Relaxed structures from a DFT study of gaseous CH2I; name: iodomethyl radical

They can include metastable forms and fragments. An ion may have rearranged or come apart. Learned potentials proposed many of the starting structures.

The neutral form of CH2I (1 C, 2 H and 1 I atoms, doublet), relaxed in ωB97X-D3(BJ):
4
pbc="F F F"
C -0.146 -0.014 -0.2
H -0.358 -0.986 -0.617
H -0.539 0.9 -0.618
I 1.043 0.101 1.434

The cation of CH2I (1 C, 2 H and 1 I atoms, charge +1, singlet), relaxed in ωB97X-D3(BJ):
4
pbc="F F F"
C -0.12 -0.039 -0.166
H -0.316 -1.064 -0.471
H -0.551 0.785 -0.73
I 0.988 0.318 1.367

The anion of CH2I (1 C, 2 H and 1 I atoms, charge -1, singlet), relaxed in ωB97X-D3(BJ):
4
pbc="F F F"
C 0.142 0.099 -0.565
H -0.489 -0.808 -0.617
H -0.582 0.905 -0.341
I 0.929 -0.196 1.523
